Relaxed surfaces of Ti10In3Sb3 (P-62m)

Miller indices refer to the conventional cell with roughly a = 8.1 Å, c = 5.4 Å. A slab's termination, or an adsorbate's site, needn't be the most stable one. Unless it was free, the lattice is the bulk crystal's, which may come from another functional.

A (0001) slab (6 In, 6 Sb and 20 Ti atoms), relaxed in r2SCAN with the first 16 atoms held:
32
Lattice="8.0306 0 0 -4.0153 6.9547 0 0 0 24.1741" pbc="T T F"
Ti 1.969 0 10.056
In 4.895 0 10.056
Ti -0.985 1.706 10.056
In 1.568 2.716 10.056
In -2.447 4.239 10.056
Ti 3.031 5.249 10.056
Ti 4.015 2.318 11.412
Ti 0 4.636 11.412
Sb 3.151 0 12.762
Ti 6.096 0 12.762
Ti 0.967 1.675 12.762
Sb -1.576 2.729 12.762
Sb 2.44 4.226 12.762
Ti -3.048 5.279 12.762
Ti 4.015 2.318 14.113
Ti 0 4.636 14.113
Sb 3.166 0 7.255
Sb -1.583 2.742 7.255
Sb 2.432 4.213 7.255
Ti 6.374 0 7.665
Ti 0.828 1.435 7.665
Ti -3.187 5.52 7.665
Ti 4.015 2.318 8.556
Ti 0 4.636 8.556
Ti 1.739 0 15.159
Ti -0.869 1.506 15.159
Ti 3.146 5.449 15.159
In 4.839 0 15.643
In 1.596 2.764 15.643
In -2.42 4.191 15.643
Ti 4.015 2.318 16.708
Ti 0 4.636 16.708

A (0001) slab (6 In, 6 Sb and 20 Ti atoms), relaxed in r2SCAN with the first 14 atoms held:
32
Lattice="8.0306 0 0 -4.0153 6.9547 0 0 0 25.5246" pbc="T T F"
Ti 1.969 0 11.407
In 4.895 0 11.407
Ti -0.985 1.706 11.407
In 1.568 2.716 11.407
In -2.447 4.239 11.407
Ti 3.031 5.249 11.407
Ti 4.015 2.318 12.762
Ti 0 4.636 12.762
Sb 3.151 0 14.113
Ti 6.096 0 14.113
Ti 0.967 1.675 14.113
Sb -1.576 2.729 14.113
Sb 2.44 4.226 14.113
Ti -3.048 5.279 14.113
Ti 4.015 2.318 7.529
Sb -1.553 2.808 8.486
Sb 2.36 4.206 8.486
Sb -0.807 6.895 8.486
Ti 6.346 0.018 9.019
Ti 0.857 1.45 9.019
Ti 4.842 5.487 9.019
Ti 4.015 2.318 10.035
Ti 0 4.636 9.952
Ti 4.015 2.318 15.494
Ti 0 4.636 15.58
Ti -0.776 1.504 16.509
Ti 3.101 5.53 16.509
Ti -2.324 6.875 16.509
In 4.817 0.15 17.075
In 1.736 2.708 17.075
In 5.493 4.097 17.075
Ti 0 4.636 18.065

A (10-12) slab (15 In, 15 Sb and 50 Ti atoms), relaxed in r2SCAN with the first 28 atoms held:
80
Lattice="8.0306 0 0 0 14.9253 0 0 0 26.767" pbc="T T F"
Ti 4.015 4.615 11.284
Ti 0 12.075 11.279
Ti 7.046 0.373 11.48
Ti 4.983 7.864 11.469
In 1.568 14.357 11.846
Sb 2.44 6.882 11.851
Sb 6.455 5.487 12.394
In 5.583 12.937 12.399
Ti 0.967 4.505 12.776
Ti 3.031 11.996 12.765
Ti 4.015 0.294 12.966
Ti 0 7.755 12.961
Sb 3.151 2.944 13.383
Ti 6.096 2.944 13.383
In 0.879 10.407 13.383
Ti 5.985 10.407 13.383
Ti 4.015 5.594 13.801
Ti 0 13.059 13.806
Ti 0.967 1.383 13.991
Ti 3.031 8.817 14.002
Sb 6.455 0.401 14.373
In 5.583 7.876 14.368
In 1.568 6.456 14.921
Sb 2.44 13.931 14.916
Ti 7.046 5.515 15.287
Ti 4.983 12.949 15.298
Ti 4.015 1.273 15.483
Ti 0 8.738 15.488
In 5.501 10.785 7.052
Sb 6.565 3.337 7.23
Ti 7.927 5.653 7.942
Sb 3.147 0.81 7.967
In 0.841 8.375 7.973
Ti 4.111 13.067 7.996
Ti 0.677 2.107 8.451
Ti 3.395 9.58 8.453
Ti 6.057 1.06 8.606
Ti 5.946 8.543 8.635
Ti 4.105 3.4 8.687
Ti 7.948 10.935 8.751
Ti 2.946 6.976 9.146
In 5.472 5.871 9.186
Sb 6.544 13.33 9.172
Ti 1.019 14.413 9.168
In 1.644 4.46 9.714
Sb 2.394 11.93 9.765
Ti 7.015 3.538 10.206
Ti 5.041 11.017 10.218
Ti 8 6.766 10.33
Ti 4.055 14.23 10.376
Ti 2.007 1.898 10.829
Ti 2.049 9.38 10.833
In 4.881 1.974 10.936
Sb 7.185 9.433 10.939
In 4.881 3.913 15.831
Sb 7.185 11.381 15.828
Ti 2.007 3.99 15.938
Ti 2.049 11.434 15.934
Ti 4.055 6.583 16.391
Ti 8 14.047 16.437
Ti 5.041 9.796 16.549
Ti 7.015 2.35 16.561
Sb 2.394 8.883 17.002
In 1.644 1.428 17.053
In 5.472 0.017 17.581
Ti 1.019 6.401 17.599
Sb 6.544 7.483 17.595
Ti 2.946 13.837 17.621
Ti 7.948 9.878 18.016
Ti 4.105 2.488 18.08
Ti 5.946 12.27 18.132
Ti 6.057 4.828 18.161
Ti 0.677 3.781 18.316
Ti 3.395 11.233 18.314
Ti 7.927 0.235 18.825
Sb 3.147 5.078 18.8
Ti 4.111 7.747 18.771
In 0.841 12.438 18.794
Sb 6.565 2.551 19.537
In 5.501 10.028 19.715

A (10-10) slab (6 In, 6 Sb and 20 Ti atoms), relaxed in r2SCAN:
32
Lattice="5.4123 0 0 0 8.0306 0 0 0 27.1126" pbc="T T F"
In 0 2.386 7.222
Sb 2.706 5.563 7.285
Ti 1.352 7.984 7.797
Ti 4.06 7.984 7.797
Ti 2.706 3.174 8.61
Ti 0 4.889 8.592
Ti 0 2.12 10.027
Sb 2.706 0.882 10.091
Ti 2.706 5.985 10.08
In 0 7.18 10.106
Ti 2.706 3.068 11.759
Ti 0 4.996 11.778
Ti 1.357 8.026 12.419
Ti 4.055 8.026 12.419
In 0 2.439 12.774
Sb 2.706 5.591 12.797
Sb 2.706 1.576 14.315
In 0 6.455 14.339
Ti 1.357 4.011 14.693
Ti 4.055 4.011 14.693
Ti 0 0.98 15.335
Ti 2.706 7.083 15.354
Ti 2.706 1.97 17.033
In 0 3.164 17.007
Sb 2.706 4.897 17.021
Ti 0 6.135 17.085
Ti 0 0.874 18.52
Ti 2.706 7.189 18.502
Ti 1.352 3.969 19.315
Ti 4.06 3.969 19.315
Sb 2.706 1.547 19.828
In 0 6.401 19.891

A (10-11) slab (18 In, 18 Sb and 60 Ti atoms), relaxed in r2SCAN with the first 36 atoms held:
96
Lattice="8.0306 0 0 0 17.6251 0 0 0 27.5139" pbc="T T F"
Ti 1.969 3.324 11.621
In 4.895 3.324 11.621
In 0.879 12.137 11.621
Ti 5.985 12.137 11.621
Ti 4.015 0.662 11.975
Ti 0 9.474 11.975
Sb 6.455 7.14 12.081
Sb 2.44 15.952 12.081
Ti 7.046 1.978 12.669
Ti 0.967 6.308 12.728
Ti 3.031 10.791 12.669
Ti 4.983 15.121 12.728
In 1.568 1.181 13.289
In 5.583 9.993 13.289
Ti 4.015 7.645 13.399
Ti 0 16.457 13.399
Sb 3.151 4.986 13.757
Ti 6.096 4.986 13.757
Ti 2.081 13.799 13.757
Sb 7.166 13.799 13.757
Ti 4.015 2.327 14.115
Ti 0 11.14 14.115
In 1.568 8.791 14.225
In 5.583 17.604 14.225
Ti 0.967 3.664 14.786
Ti 7.046 7.994 14.845
Ti 4.983 12.476 14.786
Ti 3.031 16.807 14.845
Sb 6.455 2.832 15.433
Sb 2.44 11.645 15.433
Ti 0 0.498 15.539
Ti 4.015 9.31 15.539
Ti 1.969 6.648 15.893
In 4.895 6.648 15.893
In 0.879 15.461 15.893
Ti 5.985 15.461 15.893
In 0.666 8.319 7.138
Sb 6.532 3.236 7.49
Sb 2.343 12.226 7.633
Ti 7.784 5.658 7.855
Ti 3.672 14.582 7.876
Ti 0.246 0.868 8.01
In 1.302 15.774 8.646
Ti 6.621 16.41 8.574
In 5.532 6.914 8.663
Ti 2.933 7.762 8.688
Ti 4.32 4.262 8.985
Ti 0.064 13.039 9.065
Sb 2.977 1.67 9.343
Ti 4.447 11.519 9.285
Sb 6.994 10.406 9.379
Ti 5.905 1.372 9.454
Ti 0.371 2.826 9.542
Ti 1.811 10.323 9.536
In 1.715 5.376 9.737
Ti 3.943 16.62 9.71
Ti 0.039 7.732 9.819
In 5.539 14.146 9.818
Ti 2.786 13.608 10.303
Ti 6.975 4.882 10.493
Ti 4.896 9.105 10.637
Ti 0.833 0.374 10.658
Ti 4.079 6.023 11.127
Ti 8.014 14.796 11.161
Sb 2.38 8.294 11.291
Sb 6.359 17.057 11.255
Sb 6.395 10.491 16.223
Sb 2.344 1.728 16.259
Ti 3.998 3.988 16.353
Ti 0.064 12.761 16.386
Ti 4.848 0.786 16.856
Ti 0.881 9.679 16.877
Ti 2.959 13.903 17.02
Ti 6.801 5.177 17.211
In 1.523 4.638 17.696
Ti 4.055 11.052 17.695
Ti 7.958 2.164 17.804
In 5.73 13.408 17.777
Ti 5.826 8.461 17.978
Ti 4.386 15.959 17.972
Sb 2.979 8.378 18.135
Ti 1.89 17.413 18.059
Ti 0.431 7.265 18.229
Sb 6.992 17.114 18.171
Ti 4.08 5.746 18.449
Ti 0.305 14.523 18.529
Ti 6.948 11.023 18.826
Ti 2.606 2.375 18.94
In 5.317 3.011 18.868
In 1.517 11.87 18.851
Ti 4.261 0.292 19.504
Ti 7.687 4.203 19.638
Ti 3.769 13.126 19.659
Sb 6.359 6.558 19.881
Sb 2.517 15.549 20.024
In 4.681 10.466 20.376

A (11-22) slab (15 In, 15 Sb and 50 Ti atoms), relaxed in r2SCAN with the first 22 atoms held:
80
Lattice="9.6842 0 0 0 13.9094 0 0 0 24.9459" pbc="T T F"
Ti 0.512 5.249 10.796
Ti 0.512 8.66 10.796
Sb 5.254 6.955 10.864
In 8.65 0 11.838
Ti 3.735 1.675 11.887
Ti 3.735 12.234 11.887
In 8.079 4.239 12.223
In 8.079 9.67 12.223
Ti 7.746 6.955 12.447
Ti 0.453 2.318 12.471
Ti 5.292 4.636 12.467
Ti 2.812 6.955 12.509
Ti 5.292 9.273 12.467
Ti 0.453 11.591 12.471
Sb 2.514 4.226 12.71
Sb 2.514 9.684 12.71
Ti 6.866 1.706 13.04
Ti 6.866 12.204 13.04
Sb 1.924 0 13.108
Ti 0.405 5.279 14.131
In 5.32 6.955 14.082
Ti 0.405 8.63 14.131
In 5.487 0 7.151
In 4.896 4.191 7.459
In 4.896 9.718 7.459
Ti 0.919 1.612 7.801
Ti 0.919 12.298 7.801
Ti 6.962 2.424 8.021
Sb 9.113 4.228 7.967
Ti 2.193 4.502 7.99
Ti 2.193 9.408 7.99
Sb 9.113 9.682 7.967
Ti 6.962 11.486 8.021
Ti 4.853 6.955 8.151
Sb 8.409 0 8.312
Ti 3.821 1.611 8.733
Ti 3.821 12.298 8.733
Ti 9.137 6.955 8.783
In 2.26 6.955 9.379
Ti 7.015 5.2 9.613
Ti 7.015 8.71 9.613
Ti 1.365 0 10.102
Ti 6.039 0 10.139
Ti 8.64 2.273 10.118
In 1.75 2.766 10.105
Ti 3.823 4.649 10.143
Ti 3.823 9.261 10.143
In 1.75 11.144 10.105
Ti 8.64 11.636 10.118
Sb 5.849 2.712 10.508
Sb 5.849 11.197 10.508
In 4.772 2.704 14.474
In 4.772 11.206 14.474
Ti 4.419 0 14.762
Ti 1.974 2.293 14.831
Sb 8.873 2.777 14.811
Ti 6.808 4.691 14.775
Ti 6.808 9.219 14.775
Sb 8.873 11.132 14.811
Ti 1.974 11.616 14.831
Ti 9.13 0 14.863
Ti 3.572 5.174 15.285
Ti 3.572 8.736 15.285
Sb 8.391 6.955 15.664
Ti 1.534 6.955 16.087
Ti 6.859 1.775 16.325
Ti 6.859 12.135 16.325
In 1.995 0 16.576
Ti 5.788 6.955 16.736
Ti 3.661 2.241 17.006
In 1.491 4.229 16.996
Ti 8.342 4.393 16.952
Ti 8.342 9.517 16.952
In 1.491 9.68 16.996
Ti 3.661 11.669 17.006
Ti 9.648 1.758 17.199
Ti 9.648 12.151 17.199
Sb 5.58 4.251 17.396
Sb 5.58 9.659 17.396
Sb 5.209 0 17.638

A (11-20) slab (9 In, 9 Sb and 30 Ti atoms), relaxed in r2SCAN with the first 18 atoms held:
48
Lattice="5.4123 0 0 0 13.9094 0 0 0 26.6347" pbc="T T F"
Ti 0 0 11.254
Ti 2.706 6.955 11.365
Sb 2.706 4.226 11.724
Sb 2.706 9.684 11.724
Ti 0 5.249 12.315
Ti 0 8.66 12.315
Sb 2.706 0 12.436
Ti 1.356 2.318 13.3
Ti 4.057 2.318 13.3
Ti 1.356 11.591 13.3
Ti 4.057 11.591 13.3
In 0 0 14.179
Ti 2.706 5.279 14.267
Ti 2.706 8.63 14.267
In 0 4.239 14.868
In 0 9.67 14.868
Ti 0 6.955 15.269
Ti 2.706 0 15.381
Sb 2.706 2.628 7.634
Sb 2.706 11.282 7.634
Ti 2.706 0 8.265
Sb 2.706 6.955 8.44
Ti 0 1.427 8.474
Ti 0 12.482 8.474
Ti 1.404 4.546 9.232
Ti 4.008 4.546 9.232
Ti 1.404 9.364 9.232
Ti 4.008 9.364 9.232
In 0 6.955 10.04
Ti 2.706 1.754 10.365
Ti 2.706 12.155 10.365
In 0 2.738 10.865
In 0 11.171 10.865
Sb 2.706 2.754 15.731
Sb 2.706 11.156 15.731
Ti 0 1.807 16.26
Ti 0 12.103 16.26
Sb 2.706 6.955 16.558
Ti 1.283 4.554 17.37
Ti 4.129 4.554 17.37
Ti 1.283 9.355 17.37
Ti 4.129 9.355 17.37
Ti 2.706 1.415 18.122
Ti 2.706 12.494 18.122
Ti 0 0 18.266
In 0 6.955 18.365
In 0 2.628 19.062
In 0 11.281 19.062
